Relaxed crystal structures

Ba2MgSi2O7 (C2/c), relaxed in r2SCAN:
{"group": "C2/c", "cell": {"a": 8.429, "b": 10.738, "c": 8.462, "beta": 110.77}, "sites": [["Ba", "8f", 0.2265, 0.0437, 0.4743], ["Mg", "4e", 0, 0.7417, 0.25], ["Si", "8f", 0.1144, 0.2835, 0.1367], ["O", "4e", 0, 0.3343, 0.25], ["O", "8f", 0.0291, 0.3524, 0.9551], ["O", "8f", 0.1105, 0.1337, 0.1319], ["O", "8f", 0.1984, 0.1567, 0.7673]]}

Ca3MgSi2O8 (P21/c), relaxed in r2SCAN:
{"group": "P2_1/a", "cell": {"a": 13.258, "b": 5.294, "c": 9.346, "beta": 92.33}, "sites": [["Ca", "4e", 0.2577, 0.1765, 0.2196], ["Ca", "4e", 0.0797, 0.2286, 0.9263], ["Ca", "4e", 0.0979, 0.739, 0.424], ["Mg", "4e", 0.0047, 0.2583, 0.2539], ["Si", "4e", 0.1321, 0.2281, 0.6027], ["Si", "4e", 0.1418, 0.7263, 0.0939], ["O", "4e", 0.0725, 0.2128, 0.4471], ["O", "4e", 0.0622, 0.4139, 0.698], ["O", "4e", 0.1253, 0.9478, 0.6765], ["O", "4e", 0.2409, 0.3625, 0.598], ["O", "4e", 0.0765, 0.703, 0.9412], ["O", "4e", 0.1277, 0.4711, 0.1864], ["O", "4e", 0.0842, 0.9583, 0.175], ["O", "4e", 0.2558, 0.8098, 0.0672]]}

BaEuSiO4 (Pnma), relaxed in r2SCAN:
{"group": "Pmcn", "cell": {"a": 5.59, "b": 8.689, "c": 8.99}, "sites": [["Ba", "4c", 0.25, 0.3399, 0.4705], ["Eu", "4c", 0.25, 0.8996, 0.3415], ["Si", "4c", 0.25, 0.9128, 0.6898], ["O", "4c", 0.25, 1.0637, 0.5804], ["O", "4c", 0.25, 0.7542, 0.5917], ["O", "8d", 0.0136, 0.9188, 0.7958]]}

Eu3SiO5 (P4/ncc), relaxed in r2SCAN:
{"group": "P4/ncc", "origin": 2, "cell": {"a": 6.842, "c": 10.87}, "sites": [["Eu", "8f", 0.4357, 0.5643, 0.25], ["Eu", "4c", 0.25, 0.25, 0.0037], ["Si", "4b", 0.75, 0.25, 0], ["O", "4c", 0.25, 0.25, 0.2817], ["O", "16g", 0.4096, 0.8523, 0.4083]]}

BaEu2SiO5 (I4/mcm), relaxed in r2SCAN:
{"group": "I4/mcm", "cell": {"a": 6.932, "c": 10.972}, "sites": [["Ba", "4a", 0, 0, 0.25], ["Eu", "8h", 0.6823, 0.1823, 0], ["Si", "4b", 0, 0.5, 0.25], ["O", "4c", 0, 0, 0], ["O", "16l", 0.1305, 0.6305, 0.1566]]}

BaYb2SiO5 (I4/mcm), relaxed in r2SCAN:
{"group": "I4/mcm", "cell": {"a": 6.743, "c": 10.733}, "sites": [["Ba", "4a", 0, 0, 0.25], ["Yb", "8h", 0.6861, 0.1861, 0], ["Si", "4b", 0, 0.5, 0.25], ["O", "4c", 0, 0, 0], ["O", "16l", 0.1319, 0.6319, 0.1521]]}

Eu3MgSi2O8 (P21/c), relaxed in r2SCAN:
{"group": "P2_1/a", "cell": {"a": 13.875, "b": 5.449, "c": 9.431, "beta": 90.99}, "sites": [["Eu", "4e", 0.2517, 0.1911, 0.2423], ["Eu", "4e", 0.0878, 0.2317, 0.923], ["Eu", "4e", 0.092, 0.7316, 0.4251], ["Mg", "4e", 0.0013, 0.2503, 0.2508], ["Si", "4e", 0.1327, 0.238, 0.5919], ["Si", "4e", 0.1345, 0.736, 0.0902], ["O", "4e", 0.0798, 0.2131, 0.436], ["O", "4e", 0.0727, 0.4525, 0.6768], ["O", "4e", 0.1158, 0.9798, 0.677], ["O", "4e", 0.2417, 0.3351, 0.5813], ["O", "4e", 0.0798, 0.714, 0.9349], ["O", "4e", 0.1159, 0.4802, 0.176], ["O", "4e", 0.0776, 0.956, 0.175], ["O", "4e", 0.2446, 0.821, 0.0741]]}

Eu3MgSi2O8 (C2/c), relaxed in r2SCAN:
{"group": "C2/c", "cell": {"a": 9.429, "b": 5.449, "c": 13.873, "beta": 90.94}, "sites": [["Eu", "4e", 0, 0.941, 0.25], ["Eu", "8f", 0.6739, 0.9819, 0.0896], ["Mg", "4a", 0, 0, 0], ["Si", "8f", 0.3409, 0.9871, 0.1337], ["O", "8f", 0.1852, 0.9638, 0.0799], ["O", "8f", 0.4258, 0.2046, 0.0753], ["O", "8f", 0.4264, 0.7303, 0.1157], ["O", "8f", 0.3276, 0.0778, 0.2434]]}

BaEuSiO4 (Pnma), relaxed in r2SCAN:
{"group": "Pmnb", "cell": {"a": 5.706, "b": 7.343, "c": 9.809}, "sites": [["Ba", "4c", 0.25, 0.3415, 0.5867], ["Eu", "4c", 0.25, 0.0008, 0.3049], ["Si", "4c", 0.25, 0.7771, 0.5809], ["O", "4c", 0.25, 0.9972, 0.5717], ["O", "4c", 0.25, 0.6866, 0.4274], ["O", "8d", 0.0154, 0.7061, 0.661]]}

Eu3MgSi2O8 (P-3), relaxed in r2SCAN:
{"group": "P-3", "cell": {"a": 9.428, "c": 6.909}, "sites": [["Eu", "1b", 0, 0, 0.5], ["Eu", "2d", "1/3", "2/3", 0.5012], ["Eu", "6g", 0.6654, -0.0026, 0.1611], ["Mg", "1a", 0, 0, 0], ["Mg", "2d", "1/3", "2/3", 0.012], ["Si", "6g", 0.3368, 0.0061, 0.2764], ["O", "6g", 0.3516, 0.0354, 0.505], ["O", "6g", 0.1728, 0.9998, 0.1852], ["O", "6g", 0.4931, 0.1596, 0.1668], ["O", "6g", 0.3347, 0.8405, 0.2004]]}

Eu3MgSi2O8 (P21/c), relaxed in r2SCAN:
{"group": "P2_1/n", "cell": {"a": 4.967, "b": 11.742, "c": 6.91, "beta": 92.24}, "sites": [["Mg", "2a", 0, 0, 0], ["Eu", "2d", 0, 0, 0.5], ["Eu", "4e", 0.9802, 0.2804, 0.2361], ["Si", "4e", 0.424, 0.0866, 0.2166], ["O", "4e", 0.7499, 0.0802, 0.2094], ["O", "4e", 0.2214, 0.46, 0.2772], ["O", "4e", 0.2678, 0.1473, 0.0303], ["O", "4e", 0.3278, 0.1543, 0.4112]]}
